Relaxed structures from a DFT study of an O vacancy holding one H in amorphous In-Ga-Zn oxide (In:Ga:Zn = 2:1:3)

They can include metastable forms and reference structures, such as a clean host or a free molecule. Learned potentials proposed many of the starting structures, and made any amorphous part.

A periodic cell (Ga12In24O90Zn36), relaxed in r2SCAN:
162
Lattice="12.6289 0 0 0 12.6289 0 0 0 12.6289" pbc="T T T"
O 4.65 1.077 0.016
O 8.354 2.737 0.088
Ga 1.727 10.28 0.056
Zn 4.265 5.583 0.43
Zn 11.839 11.934 0.445
O 10.372 4.883 0.477
O 5.786 4.318 0.563
O 0.237 6.97 0.699
O 7.586 7.181 0.715
O 8.678 10.326 0.732
O 0.297 0.827 0.882
O 0.737 3.761 0.867
Zn 11.793 8.651 1.009
Zn 9.071 1.358 1.145
In 6.676 11.313 1.061
Zn 8.947 5.897 1.493
Zn 1.45 2.123 1.738
In 1.46 5.649 1.845
Zn 4.574 1.047 1.907
In 11.531 3.704 1.873
O 1.669 9.989 1.872
O 4.754 6.339 2.139
O 6.268 2.152 2.166
In 5.999 7.934 2.154
O 11.05 11.619 2.261
O 8.238 12.604 2.273
Ga 6.272 4.028 2.357
Ga 9.307 11.052 2.353
O 10.108 2.315 2.627
O 6.775 9.817 2.595
O 2.969 1.512 2.741
O 5.526 12.146 2.692
O 7.944 4.686 2.792
O 9.674 6.88 2.931
O 11.673 8.838 2.904
O 2.595 4.374 3.148
O 12.399 5.162 3.13
Zn 0.142 10.403 3.075
In 11.595 0.79 3.238
O 0.172 2.454 3.236
Ga 2.493 8.971 3.152
O 4.304 9.085 3.159
Zn 11.536 6.85 3.33
O 2.15 7.153 3.326
Ga 5.058 10.671 3.73
In 6.859 0.859 3.827
O 0.585 12.142 3.774
Zn 9.082 3.416 3.934
O 5.202 4.19 3.88
Zn 3.818 2.822 4.011
In 3.847 5.918 4.014
O 9.148 10.329 4.013
O 6.731 7.587 4.073
Ga 7.661 9.212 4.338
In 2.295 0.448 4.449
In 8.363 6.261 4.439
In 1.011 3.93 4.55
O 3.596 11.477 4.576
Zn 10.64 8.803 4.674
O 1.505 9.483 4.687
O 5.076 1.495 5.008
O 7.683 2.53 4.997
O 6.176 10.107 5.202
O 11.092 0.414 5.307
O 9.736 4.729 5.257
O 11.886 7.08 5.272
O 2.328 2.361 5.382
O 8.927 8.14 5.403
Zn 12.496 11.54 5.543
O 7.883 12.547 5.491
Zn 6.072 3.688 5.579
In 1.302 7.552 5.595
O 2.024 5.532 5.678
Zn 9.673 11.484 5.661
O 7.166 5.264 5.855
O 4.609 6.411 5.919
O 11.338 10.13 5.915
O 12.172 3.407 5.966
Zn 11.43 5.31 6.039
Zn 5.176 8.44 5.977
In 2.769 10.626 6.299
Ga 11.396 1.836 6.537
O 1.391 12.227 6.464
Ga 7.99 1.541 6.567
O 3.381 8.706 6.589
Zn 8.676 4.609 6.914
In 6.78 11.266 6.943
In 4.605 1.236 7.031
Zn 6.353 6.482 7.037
O 9.716 1.672 7.206
Zn 1.593 2.436 7.217
O 4.912 3.485 7.212
O 8.816 10.534 7.157
In 3.467 5.175 7.271
Zn 8.748 8.479 7.315
O 4.626 11.563 7.282
O 6.669 8.412 7.379
Zn 11.933 9.151 7.526
O 0.88 7.956 7.642
O 6.643 0.788 7.692
O 8.709 6.322 7.949
O 12.565 1.601 8.027
O 7.864 3.256 7.989
O 11.63 5.506 7.965
O 2.948 1.361 8.256
O 1.891 4.101 8.256
Zn 2.74 8.509 8.474
O 10.446 8.327 8.615
O 2.285 10.692 8.583
In 0.726 12.199 8.628
O 5.808 5.845 8.768
Ga 10.349 6.493 8.787
O 11.973 10.618 8.845
In 0.82 6.047 8.882
O 2.911 6.575 8.914
Zn 9.092 2.148 8.995
Zn 9.189 10.947 8.982
Ga 4.052 11.047 8.999
In 6.107 3.747 9.133
O 7.028 10.905 9.077
Zn 6.37 9.039 9.23
Zn 3.045 2.811 9.559
Zn 7.614 6.364 9.577
O 4.445 9.3 9.558
O 9.204 0.252 9.735
Zn 12.551 2.98 9.658
In 6.758 0.138 9.93
Zn 4.309 5.972 10.132
O 4.652 12.326 10.136
O 6.699 2.136 10.328
O 10.559 2.653 10.281
O 4.329 3.999 10.286
O 12.441 0.214 10.483
O 0.149 4.788 10.548
O 9.977 5.824 10.47
O 0.18 7.528 10.463
O 7.406 8.035 10.51
In 11.565 9.336 10.484
Ga 10.736 0.809 10.698
O 9.603 10.208 10.722
O 1.558 2.416 10.779
O 7.423 4.819 10.786
In 9.276 4.024 11.407
Zn 4.498 8.872 11.543
Zn 1.551 4.077 11.749
O 4.946 6.937 11.708
Zn 1.204 0.814 11.783
In 11.6 6.176 11.767
Zn 8.948 11.667 11.814
Zn 1.627 7.321 11.852
O 2.6 8.908 11.899
Ga 4.218 12.078 11.903
In 8.653 8.628 12.024
O 2.392 11.873 12.04
O 7.211 12.515 12.039
Zn 6.649 6.007 12.091
O 10.622 8.073 12.188
O 10.272 0.347 12.437
In 6.333 2.351 12.371
O 12.478 10.198 12.378
O 2.463 5.633 12.505
O 5.054 10.526 12.55

A periodic cell (Ga12HIn24O89Zn36, charge +1), relaxed in r2SCAN:
162
Lattice="12.6289 0 0 0 12.6289 0 0 0 12.6289" pbc="T T T"
O 4.638 1.061 0.032
O 2.341 5.529 0.01
O 8.332 2.736 0.115
Ga 1.715 10.256 0.087
Zn 11.802 11.932 0.43
H 0.268 3.711 0.495
O 10.309 4.912 0.472
Zn 4.195 5.511 0.47
O 5.739 4.289 0.598
O 0.26 0.864 0.664
O 0.197 7.004 0.699
O 7.526 7.184 0.742
O 8.71 10.335 0.758
Zn 11.728 8.665 1.022
In 6.694 11.284 1.082
Zn 9.046 1.358 1.165
Zn 8.888 5.889 1.503
In 11.547 3.663 1.75
Zn 4.618 1.024 1.918
Zn 1.45 1.424 1.904
O 1.671 10.08 1.922
In 1.462 5.894 1.955
O 6.268 2.137 2.216
O 4.689 6.324 2.168
In 5.957 7.907 2.195
O 11.069 11.697 2.294
O 8.249 12.61 2.304
Ga 6.233 4.009 2.388
Ga 9.329 11.074 2.376
O 10.097 2.357 2.65
O 6.79 9.781 2.608
O 5.55 12.121 2.711
O 3.035 1.434 2.83
O 7.887 4.704 2.823
O 9.61 6.912 2.922
O 11.674 8.868 2.911
O 0.198 2.452 3.034
O 12.381 5.152 3.007
Zn 0.084 10.507 3.011
O 2.54 4.429 3.052
O 4.3 9.084 3.167
Zn 11.453 6.819 3.323
Ga 2.486 9.116 3.256
In 11.51 0.863 3.374
O 2.145 7.272 3.429
Ga 5.095 10.647 3.743
O 0.637 12.275 3.728
In 6.841 0.837 3.872
Zn 9.032 3.435 3.948
O 5.154 4.157 3.918
O 9.167 10.344 4.028
Zn 3.815 2.794 4.068
In 3.812 5.898 4.051
O 6.667 7.609 4.15
Ga 7.676 9.222 4.34
In 0.992 3.902 4.449
In 8.33 6.28 4.461
In 2.414 0.405 4.6
O 3.571 11.343 4.567
Zn 10.651 8.814 4.672
O 1.441 9.55 4.771
O 4.963 1.355 5.039
O 7.615 2.54 5.025
O 11.884 7.034 5.233
O 6.207 10.126 5.212
O 9.703 4.745 5.26
O 11.114 0.375 5.377
O 2.284 2.388 5.362
O 8.934 8.149 5.398
Zn 12.572 11.469 5.473
O 7.9 12.557 5.521
Zn 6.056 3.747 5.629
O 2.014 5.498 5.627
In 1.283 7.544 5.586
Zn 9.69 11.465 5.701
O 12.123 3.371 5.829
O 7.156 5.293 5.889
O 4.605 6.345 5.946
Zn 5.215 8.392 5.906
O 11.348 10.133 5.921
Zn 11.423 5.274 6.025
In 2.794 10.573 6.357
O 1.415 12.205 6.463
Ga 7.979 1.552 6.587
Ga 11.393 1.843 6.559
O 3.415 8.646 6.566
Zn 8.666 4.617 6.932
In 6.782 11.253 6.964
In 4.622 1.221 7.105
Zn 6.334 6.49 7.092
O 9.708 1.725 7.208
Zn 1.601 2.445 7.209
O 4.896 3.467 7.231
O 8.814 10.517 7.176
In 3.425 5.153 7.264
Zn 8.733 8.468 7.318
O 4.625 11.547 7.314
O 6.658 8.419 7.387
Zn 11.936 9.145 7.528
O 0.881 7.935 7.633
O 6.65 0.779 7.721
O 12.572 1.635 8.019
O 7.844 3.267 8.009
O 11.619 5.469 7.955
O 8.692 6.338 7.958
O 2.925 1.368 8.277
O 1.852 4.101 8.26
Zn 2.775 8.465 8.459
O 10.46 8.313 8.621
O 2.286 10.67 8.588
In 0.716 12.183 8.596
O 5.815 5.846 8.815
Ga 10.346 6.48 8.77
O 11.975 10.604 8.845
In 0.798 6.051 8.886
O 2.895 6.547 8.923
Zn 9.073 2.152 9.009
Zn 9.171 10.941 8.998
Ga 4.051 11.022 9.032
O 7.016 10.89 9.097
In 6.098 3.749 9.163
Zn 6.357 9.022 9.241
Zn 3.02 2.831 9.575
Zn 12.525 3.006 9.637
Zn 7.636 6.357 9.619
O 4.425 9.271 9.591
O 9.196 0.253 9.737
In 6.758 0.127 9.951
Zn 4.3 5.96 10.135
O 4.647 12.314 10.155
O 6.696 2.128 10.343
O 10.547 2.659 10.289
O 4.316 3.99 10.31
O 12.427 0.211 10.427
O 9.94 5.815 10.45
O 0.162 7.522 10.472
In 11.543 9.333 10.482
O 0.119 4.802 10.567
O 7.347 8.017 10.563
Ga 10.732 0.815 10.695
O 9.583 10.199 10.733
O 1.533 2.455 10.799
O 7.39 4.816 10.831
In 9.243 4.016 11.415
Zn 1.266 0.755 11.637
Zn 4.479 8.84 11.579
Zn 1.421 4.044 11.835
In 11.542 6.192 11.762
O 4.853 6.884 11.758
Zn 8.941 11.667 11.819
Zn 1.594 7.284 11.851
Ga 4.24 12.048 11.926
O 2.591 8.849 12.001
O 2.406 11.835 12.046
Zn 6.588 6.014 12.112
In 8.614 8.632 12.053
O 7.201 12.5 12.062
O 10.586 8.078 12.19
O 10.256 0.356 12.433
In 6.313 2.353 12.378
O 12.465 10.197 12.4
O 5.067 10.495 12.57

A periodic cell (Ga12HIn24O89Zn36, charge +1), relaxed in HSE06:
162
Lattice="12.6289 0 0 0 12.6289 0 0 0 12.6289" pbc="T T T"
O 4.674 1.062 0.041
O 2.35 5.531 0.03
O 8.267 2.719 0.082
Ga 1.705 10.275 0.095
Zn 11.799 11.95 0.445
H 0.239 3.695 0.495
O 10.287 4.908 0.466
Zn 4.232 5.539 0.467
O 0.3 0.849 0.662
O 5.643 4.226 0.663
O 0.178 6.968 0.694
O 7.521 7.236 0.754
O 8.725 10.327 0.768
Zn 11.745 8.654 1.004
In 6.693 11.273 1.095
Zn 8.992 1.368 1.154
Zn 8.848 5.894 1.505
In 11.535 3.67 1.748
Zn 4.657 1.034 1.929
Zn 1.461 1.47 1.904
O 1.671 10.069 1.927
In 1.458 5.881 1.954
O 4.659 6.384 2.173
In 5.953 7.922 2.23
O 6.292 2.117 2.287
O 11.065 11.709 2.299
O 8.247 12.601 2.303
Ga 6.224 3.973 2.405
Ga 9.332 11.079 2.376
O 10.097 2.365 2.629
O 6.808 9.771 2.606
O 5.568 12.114 2.732
O 3.05 1.408 2.838
O 7.862 4.708 2.828
O 9.589 6.893 2.929
O 11.665 8.86 2.897
O 0.183 2.444 3.032
O 12.378 5.141 2.996
Zn 0.082 10.492 3.009
O 2.519 4.428 3.056
O 4.298 9.123 3.199
Zn 11.434 6.804 3.308
Ga 2.487 9.096 3.252
In 11.494 0.868 3.369
O 2.14 7.26 3.418
O 0.602 12.26 3.742
Ga 5.074 10.682 3.782
In 6.864 0.83 3.893
Zn 9.029 3.452 3.938
O 5.131 4.159 3.919
In 3.8 5.883 4.034
O 9.172 10.352 4.024
Zn 3.832 2.755 4.088
O 6.651 7.63 4.181
Ga 7.676 9.242 4.334
In 0.988 3.889 4.441
In 8.315 6.29 4.468
In 2.351 0.4 4.588
O 3.584 11.413 4.625
Zn 10.656 8.812 4.67
O 1.472 9.53 4.778
O 7.656 2.533 5.04
O 5.041 1.41 5.077
O 9.695 4.765 5.249
O 11.876 7.039 5.213
O 6.223 10.156 5.216
O 2.271 2.368 5.349
O 11.102 0.396 5.369
O 8.927 8.159 5.378
Zn 12.537 11.496 5.493
O 7.907 12.553 5.534
Zn 6.062 3.714 5.612
O 1.98 5.494 5.616
In 1.259 7.534 5.566
Zn 9.68 11.445 5.704
O 12.11 3.371 5.802
O 7.14 5.289 5.876
O 4.562 6.34 5.934
Zn 5.244 8.408 5.886
O 11.351 10.127 5.929
Zn 11.419 5.276 6.016
In 2.794 10.59 6.37
O 1.396 12.199 6.473
Ga 8 1.541 6.591
Ga 11.397 1.852 6.558
O 3.472 8.699 6.579
Zn 8.652 4.613 6.911
In 6.79 11.261 6.981
In 4.659 1.214 7.11
Zn 6.277 6.46 7.075
O 9.718 1.736 7.218
Zn 1.626 2.412 7.216
O 4.896 3.481 7.235
In 3.396 5.128 7.223
O 8.804 10.507 7.188
Zn 8.725 8.451 7.297
O 4.649 11.561 7.328
O 6.661 8.379 7.399
Zn 11.954 9.138 7.539
O 0.911 7.927 7.611
O 6.679 0.775 7.733
O 11.657 5.489 7.941
O 8.744 6.336 7.926
O 12.582 1.63 8.004
O 7.854 3.279 8.023
O 2.974 1.374 8.265
O 1.864 4.088 8.25
Zn 2.822 8.437 8.427
O 10.48 8.306 8.631
O 2.296 10.71 8.583
In 0.702 12.167 8.6
O 5.853 5.835 8.828
Ga 10.381 6.477 8.762
In 0.816 6.048 8.884
O 2.906 6.517 8.893
O 12.001 10.582 8.872
Zn 9.07 2.143 9.016
Zn 9.154 10.938 9.011
Ga 4.059 11.03 9.03
In 6.1 3.742 9.137
O 7.013 10.875 9.106
Zn 6.361 8.993 9.252
Zn 3.031 2.832 9.568
Zn 7.696 6.308 9.562
O 4.428 9.279 9.59
O 9.2 0.243 9.744
Zn 12.529 2.989 9.655
In 6.757 0.108 9.978
Zn 4.305 5.926 10.111
O 4.66 12.298 10.173
O 6.678 2.117 10.319
O 10.525 2.662 10.31
O 4.351 3.964 10.319
O 12.425 0.249 10.401
O 9.951 5.785 10.425
O 0.157 7.504 10.467
In 11.543 9.31 10.483
O 0.13 4.803 10.562
O 7.353 7.952 10.603
Ga 10.723 0.822 10.702
O 9.586 10.174 10.737
O 1.551 2.463 10.803
O 7.377 4.849 10.878
In 9.213 4.02 11.435
Zn 1.269 0.753 11.625
Zn 4.42 8.878 11.577
In 11.533 6.172 11.75
O 4.797 6.912 11.726
Zn 1.438 4.059 11.828
Zn 8.959 11.651 11.83
Zn 6.617 6.291 11.938
Zn 1.578 7.278 11.867
Ga 4.251 12.054 11.941
O 2.546 8.86 12
O 2.419 11.838 12.05
O 7.203 12.416 12.045
In 8.64 8.649 12.065
O 10.593 8.06 12.173
In 6.236 2.46 12.306
O 10.254 0.36 12.432
O 12.459 10.205 12.404
O 5.05 10.499 12.6

A periodic cell (Ga12In24O90Zn36), relaxed in HSE06:
162
Lattice="12.6289 0 0 0 12.6289 0 0 0 12.6289" pbc="T T T"
O 4.68 1.066 0.018
O 8.335 2.721 0.067
Ga 1.729 10.284 0.061
Zn 4.263 5.611 0.445
O 10.367 4.874 0.477
Zn 11.839 11.945 0.467
O 5.773 4.317 0.575
O 0.213 6.947 0.702
O 7.585 7.191 0.719
O 8.682 10.32 0.741
O 0.344 0.805 0.839
O 0.724 3.753 0.877
Zn 11.797 8.65 0.997
Zn 9.063 1.362 1.143
In 6.677 11.307 1.066
Zn 8.938 5.899 1.505
Zn 1.436 2.1 1.742
In 1.446 5.633 1.848
Zn 4.583 1.042 1.907
In 11.528 3.703 1.873
O 1.684 9.986 1.877
O 6.261 2.157 2.186
O 4.772 6.349 2.156
In 6.016 7.932 2.178
O 11.033 11.656 2.272
O 8.224 12.606 2.269
Ga 6.26 4.028 2.365
Ga 9.3 11.066 2.354
O 10.107 2.326 2.626
O 6.78 9.812 2.591
O 2.971 1.501 2.741
O 5.534 12.14 2.7
O 7.924 4.695 2.799
O 9.673 6.866 2.943
O 11.668 8.847 2.894
O 12.393 5.149 3.127
Ga 2.507 8.956 3.147
Zn 0.168 10.389 3.089
O 0.153 2.44 3.227
O 2.58 4.372 3.153
O 4.312 9.09 3.166
In 11.57 0.796 3.275
Zn 11.537 6.848 3.32
O 2.162 7.142 3.3
Ga 5.054 10.676 3.737
In 6.85 0.863 3.832
O 0.57 12.145 3.783
Zn 9.064 3.433 3.935
O 5.181 4.186 3.88
Zn 3.81 2.807 4.018
In 3.834 5.908 4.005
O 9.146 10.34 4.009
O 6.744 7.603 4.086
Ga 7.664 9.228 4.34
In 2.287 0.435 4.432
In 1.003 3.914 4.539
In 8.368 6.277 4.451
O 3.587 11.479 4.58
Zn 10.649 8.809 4.673
O 1.518 9.458 4.68
O 5.075 1.487 5.014
O 7.674 2.53 4.999
O 6.184 10.126 5.2
O 11.087 0.421 5.324
O 9.722 4.743 5.262
O 11.888 7.084 5.257
O 2.302 2.339 5.36
O 8.931 8.154 5.396
O 7.879 12.557 5.489
Zn 6.073 3.709 5.573
In 1.288 7.546 5.588
Zn 12.485 11.556 5.554
O 2.003 5.533 5.663
Zn 9.664 11.469 5.666
O 7.163 5.284 5.849
O 12.158 3.411 5.938
O 4.582 6.406 5.91
O 11.343 10.131 5.923
Zn 11.425 5.313 6.037
Zn 5.187 8.451 5.971
In 2.781 10.64 6.307
Ga 11.4 1.85 6.541
O 1.389 12.21 6.473
Ga 7.992 1.545 6.56
O 3.403 8.738 6.59
Zn 8.658 4.621 6.919
In 6.783 11.284 6.944
In 4.635 1.245 7.029
Zn 6.321 6.47 7.043
O 9.715 1.709 7.192
Zn 1.617 2.408 7.215
O 4.91 3.506 7.204
In 3.44 5.165 7.243
O 8.8 10.535 7.163
Zn 8.741 8.469 7.308
O 4.641 11.571 7.284
O 6.663 8.397 7.38
Zn 11.937 9.142 7.536
O 0.895 7.946 7.628
O 6.655 0.795 7.69
O 12.576 1.595 8.008
O 7.857 3.26 7.999
O 11.647 5.53 7.96
O 8.725 6.325 7.956
O 2.995 1.377 8.24
O 1.889 4.097 8.238
Zn 2.759 8.498 8.454
O 10.451 8.324 8.622
O 2.296 10.716 8.579
In 0.713 12.176 8.621
O 5.84 5.838 8.785
Ga 10.361 6.494 8.791
In 0.826 6.049 8.884
O 2.914 6.557 8.892
O 12.001 10.593 8.868
Zn 9.096 2.144 8.987
Zn 9.162 10.95 8.995
Ga 4.06 11.052 8.994
In 6.111 3.748 9.13
O 7.02 10.918 9.07
Zn 6.374 9.041 9.228
Zn 3.049 2.823 9.549
Zn 7.633 6.362 9.586
O 4.446 9.307 9.56
O 9.209 0.255 9.731
Zn 12.561 2.974 9.663
In 6.753 0.137 9.946
Zn 4.321 5.965 10.113
O 4.662 12.314 10.142
O 6.669 2.13 10.329
O 10.55 2.653 10.287
O 4.346 3.997 10.275
O 12.44 0.239 10.444
O 0.156 4.797 10.545
O 9.994 5.803 10.464
O 0.174 7.524 10.467
O 7.414 8.04 10.52
In 11.56 9.326 10.49
Ga 10.734 0.812 10.695
O 9.608 10.2 10.725
O 1.57 2.426 10.773
O 7.439 4.823 10.809
In 9.278 4.021 11.419
Zn 4.478 8.876 11.543
Zn 1.223 0.795 11.741
O 4.935 6.933 11.702
Zn 1.533 4.076 11.764
In 11.593 6.173 11.761
Zn 8.959 11.656 11.824
Zn 1.611 7.315 11.872
O 2.589 8.898 11.924
Ga 4.235 12.071 11.905
In 8.655 8.632 12.03
O 2.412 11.857 12.026
O 7.213 12.469 12.028
Zn 6.643 6.025 12.089
O 10.615 8.069 12.179
O 10.276 0.347 12.428
In 6.313 2.388 12.356
O 12.482 10.201 12.384
O 2.454 5.629 12.536
O 5.058 10.524 12.562

A periodic cell (Ga12HIn24O89Zn36, net moment 1 μB), relaxed in r2SCAN:
162
Lattice="12.6289 0 0 0 12.6289 0 0 0 12.6289" pbc="T T T"
O 4.672 1.021 0.036
O 8.346 2.723 0.079
Ga 1.714 10.258 0.052
O 10.273 4.97 0.443
Zn 4.206 5.527 0.44
Zn 11.838 11.942 0.396
H 2.234 3.097 0.562
O 5.76 4.312 0.575
O 0.21 7.031 0.684
O 7.518 7.207 0.715
O 8.691 10.325 0.728
O 0.322 0.818 0.81
Zn 11.732 8.671 0.99
In 6.684 11.303 1.061
Zn 9.094 1.371 1.15
Zn 8.883 5.93 1.492
Zn 1.589 2.045 1.603
In 11.536 3.651 1.676
Zn 4.585 1.024 1.919
In 1.486 5.897 1.92
O 1.654 10.022 1.879
O 4.647 6.389 2.126
O 6.276 2.142 2.164
In 5.944 7.944 2.156
O 11.066 11.638 2.234
Ga 9.323 11.061 2.343
O 8.252 12.606 2.259
Ga 6.267 4.008 2.359
O 10.128 2.322 2.646
O 6.782 9.802 2.592
O 5.559 12.144 2.709
O 3.007 1.464 2.801
O 7.922 4.692 2.8
O 9.605 6.923 2.932
O 11.662 8.824 2.89
O 0.267 2.494 3.009
O 12.396 5.148 2.954
Zn 0.068 10.444 2.986
O 2.561 4.455 3.066
In 11.637 0.836 3.203
Ga 2.479 9.091 3.222
O 4.289 9.133 3.166
Zn 11.458 6.794 3.301
O 2.149 7.26 3.42
O 0.592 12.16 3.732
In 6.894 0.861 3.821
Ga 5.075 10.691 3.753
Zn 9.111 3.43 3.93
O 5.172 4.184 3.866
Zn 3.82 2.804 4.015
In 3.843 5.919 4.029
O 9.153 10.328 3.995
O 6.669 7.593 4.093
Ga 7.657 9.21 4.314
In 1.002 3.926 4.445
In 8.312 6.26 4.446
In 2.288 0.433 4.479
Zn 10.622 8.788 4.639
O 3.605 11.478 4.599
O 1.465 9.546 4.745
O 5.117 1.529 5.036
O 7.702 2.534 4.986
O 11.891 7.017 5.218
O 6.192 10.114 5.204
O 11.107 0.397 5.259
O 2.302 2.384 5.343
O 9.717 4.758 5.255
O 8.907 8.139 5.386
Zn 12.512 11.479 5.478
O 7.893 12.543 5.486
Zn 6.052 3.647 5.572
O 2.011 5.507 5.633
In 1.287 7.551 5.579
Zn 9.681 11.475 5.644
O 12.14 3.369 5.823
O 7.127 5.24 5.853
O 4.59 6.391 5.933
Zn 5.191 8.425 5.947
O 11.323 10.105 5.893
Zn 11.438 5.268 6.033
In 2.771 10.625 6.322
O 1.369 12.223 6.44
Ga 11.397 1.812 6.487
Ga 7.99 1.537 6.555
O 3.394 8.698 6.568
Zn 8.65 4.596 6.901
In 6.786 11.261 6.943
In 4.622 1.221 7.045
Zn 6.327 6.463 7.045
O 8.818 10.529 7.146
O 9.721 1.687 7.171
Zn 1.583 2.427 7.183
O 4.893 3.479 7.227
In 3.428 5.147 7.247
Zn 8.736 8.474 7.301
O 4.63 11.557 7.293
O 6.662 8.395 7.374
Zn 11.928 9.136 7.502
O 0.871 7.93 7.624
O 6.656 0.777 7.693
O 8.7 6.313 7.927
O 12.551 1.606 7.982
O 7.85 3.248 7.995
O 11.642 5.448 7.971
O 2.936 1.355 8.22
O 1.842 4.092 8.241
Zn 2.744 8.485 8.444
O 10.445 8.304 8.587
O 2.275 10.692 8.566
In 0.696 12.194 8.591
Ga 10.35 6.471 8.747
O 5.81 5.839 8.784
O 11.961 10.598 8.816
In 0.815 6.024 8.905
O 2.897 6.556 8.895
Zn 9.118 2.159 8.961
Ga 4.041 11.033 9.004
Zn 9.179 10.955 8.969
In 6.086 3.744 9.145
O 7.023 10.893 9.073
Zn 6.356 9.029 9.219
Zn 3.022 2.801 9.526
Zn 12.534 3.007 9.641
Zn 7.626 6.354 9.573
O 4.425 9.281 9.558
O 9.19 0.266 9.714
In 6.76 0.134 9.925
Zn 4.298 5.968 10.111
O 4.65 12.309 10.137
O 6.631 2.126 10.338
O 10.562 2.662 10.26
O 4.278 3.999 10.283
O 9.984 5.797 10.422
O 0.157 7.508 10.44
O 12.405 0.164 10.453
O 7.367 8.017 10.516
In 11.542 9.329 10.459
Ga 10.724 0.818 10.681
O 1.502 2.367 10.682
O 0.214 4.762 10.675
O 9.584 10.205 10.703
O 7.4 4.819 10.792
In 9.253 4.025 11.397
Zn 4.482 8.842 11.546
Zn 1.216 0.763 11.698
O 4.88 6.894 11.719
Zn 1.619 3.938 11.833
In 11.57 6.179 11.76
Zn 1.6 7.296 11.821
Zn 8.951 11.663 11.808
O 2.586 8.874 11.918
Ga 4.228 12.039 11.903
In 8.618 8.632 12.018
O 2.398 11.835 12.013
O 7.211 12.494 12.03
Zn 6.606 6.006 12.09
O 10.592 8.079 12.153
O 10.266 0.354 12.42
In 6.325 2.329 12.385
O 12.466 10.189 12.361
O 2.359 5.607 12.595
O 5.064 10.489 12.554

A periodic cell (Ga12HIn24O89Zn36, net moment 1 μB), relaxed in HSE06:
162
Lattice="12.6289 0 0 0 12.6289 0 0 0 12.6289" pbc="T T T"
O 4.7 1.016 0.036
O 8.322 2.708 0.058
Ga 1.715 10.266 0.059
O 10.255 4.97 0.441
Zn 11.837 11.955 0.407
Zn 4.2 5.558 0.466
H 2.22 3.115 0.592
O 5.741 4.31 0.591
O 0.182 7.007 0.685
O 7.51 7.218 0.721
O 8.701 10.318 0.731
O 0.359 0.798 0.773
Zn 11.732 8.666 0.975
Zn 9.081 1.376 1.145
In 6.686 11.288 1.061
Zn 8.866 5.93 1.504
Zn 1.584 2.015 1.615
In 11.533 3.643 1.668
Zn 4.599 1.018 1.917
In 1.46 5.884 1.925
O 1.663 10.024 1.887
O 6.27 2.147 2.188
O 4.686 6.383 2.16
In 5.959 7.941 2.193
O 11.056 11.668 2.24
Ga 9.319 11.075 2.338
O 8.241 12.606 2.253
Ga 6.247 4.008 2.373
O 10.12 2.331 2.647
O 6.806 9.787 2.581
O 5.573 12.133 2.71
O 3.015 1.442 2.804
O 7.891 4.71 2.815
O 12.382 5.132 2.949
O 9.586 6.919 2.944
O 11.654 8.83 2.877
O 0.245 2.473 3.003
Zn 0.071 10.447 2.971
O 2.536 4.456 3.066
In 11.61 0.843 3.234
Ga 2.488 9.082 3.221
O 4.298 9.148 3.164
Zn 11.441 6.784 3.289
O 2.157 7.252 3.395
O 0.57 12.161 3.742
In 6.887 0.864 3.825
Ga 5.063 10.707 3.764
Zn 9.088 3.451 3.93
O 5.144 4.168 3.876
Zn 3.826 2.763 4.04
In 3.818 5.896 4.025
O 9.161 10.348 3.99
O 6.654 7.628 4.142
Ga 7.666 9.241 4.313
In 0.993 3.903 4.431
In 2.272 0.416 4.467
In 8.307 6.284 4.463
Zn 10.635 8.797 4.638
O 3.591 11.479 4.603
O 1.49 9.514 4.753
O 5.115 1.496 5.044
O 7.686 2.54 4.989
O 11.883 7.018 5.199
O 6.21 10.158 5.191
O 11.104 0.403 5.275
O 2.277 2.36 5.325
O 9.7 4.775 5.259
O 8.911 8.161 5.372
Zn 12.504 11.49 5.49
O 7.895 12.559 5.483
Zn 6.056 3.679 5.574
O 1.984 5.501 5.616
In 1.263 7.533 5.555
Zn 9.676 11.466 5.649
O 12.125 3.372 5.798
O 7.125 5.271 5.855
O 4.558 6.364 5.926
Zn 5.234 8.422 5.895
O 11.334 10.103 5.903
Zn 11.43 5.268 6.03
In 2.784 10.627 6.327
O 1.374 12.207 6.441
Ga 7.994 1.544 6.546
Ga 11.401 1.823 6.491
O 3.465 8.736 6.569
Zn 8.634 4.615 6.91
In 6.79 11.283 6.942
In 4.65 1.224 7.048
Zn 6.285 6.456 7.06
O 9.72 1.726 7.157
Zn 1.603 2.399 7.184
O 4.892 3.493 7.219
In 3.398 5.129 7.221
O 8.805 10.534 7.15
Zn 8.73 8.467 7.29
O 4.649 11.572 7.294
O 6.663 8.383 7.368
Zn 11.949 9.127 7.512
O 0.905 7.92 7.598
O 6.673 0.788 7.692
O 8.718 6.323 7.936
O 12.561 1.593 7.963
O 7.848 3.26 8.007
O 11.661 5.478 7.962
O 2.978 1.369 8.207
O 1.839 4.086 8.225
Zn 2.798 8.453 8.404
O 10.46 8.304 8.59
O 2.29 10.722 8.553
In 0.692 12.174 8.584
O 5.842 5.831 8.807
Ga 10.364 6.476 8.751
O 12.002 10.572 8.838
In 0.823 6.026 8.906
O 2.904 6.528 8.877
Zn 9.116 2.153 8.956
Ga 4.052 11.037 8.995
Zn 9.151 10.956 8.98
In 6.093 3.741 9.141
O 7.016 10.907 9.065
Zn 6.36 9.029 9.21
Zn 3.025 2.81 9.521
Zn 7.647 6.352 9.585
O 4.428 9.287 9.559
O 9.197 0.267 9.709
Zn 12.54 3.003 9.658
In 6.753 0.131 9.942
Zn 4.31 5.95 10.102
O 4.66 12.295 10.143
O 6.615 2.12 10.337
O 10.552 2.662 10.266
O 4.302 3.987 10.274
O 12.407 0.19 10.416
O 9.999 5.775 10.413
O 0.149 7.501 10.439
O 7.377 8.025 10.523
In 11.536 9.318 10.46
Ga 10.724 0.819 10.675
O 1.514 2.38 10.684
O 0.22 4.774 10.672
O 9.591 10.196 10.702
O 7.414 4.825 10.819
In 9.252 4.022 11.41
Zn 4.46 8.846 11.545
Zn 1.23 0.752 11.667
O 4.866 6.89 11.717
In 11.56 6.17 11.755
Zn 1.578 7.297 11.837
Zn 8.961 11.651 11.812
Zn 1.597 3.941 11.857
O 2.573 8.867 11.946
Ga 4.244 12.035 11.906
In 8.619 8.633 12.023
O 2.417 11.824 12.005
O 7.211 12.44 12.015
Zn 6.596 6.025 12.091
O 10.583 8.072 12.14
O 10.267 0.353 12.408
In 6.297 2.376 12.367
O 12.468 10.192 12.367
O 2.351 5.615 12.624
O 5.064 10.488 12.565
